Relaxed structures: Hf2Co3Ni4

In Hf2Co3Ni4, every Co atom was replaced by Fe, Ru or Ir. Each began in the structure of Hf2Co3Ni4, and the atoms and the lattice relaxed within its symmetry.

Hf2Co3Ni4 (C2/m), spin-polarized, relaxed in PBEsol (VASP):
{"group": "C2/m", "cell": {"a": 4.585, "b": 8.022, "c": 6.207, "beta": 105.93}, "sites": [["Co", "2a", 0, 0, 0], ["Co", "4e", 0.25, 0.25, 0], ["Hf", "4i", 0.1043, 0.5, 0.2679], ["Ni", "8j", 0.1265, 0.1655, 0.3431]]}

Hf2Ir3Ni4 (C2/m), held on the lattice of Hf2Co3Ni4, relaxed in PBEsol (VASP):
{"group": "C2/m", "cell": {"a": 4.585, "b": 8.022, "c": 6.207, "beta": 105.93}, "sites": [["Hf", "4i", 0.11, 0.5, 0.2822], ["Ir", "2a", 0, 0, 0], ["Ir", "4e", 0.25, 0.25, 0], ["Ni", "8j", 0.1328, 0.1618, 0.3558]]}
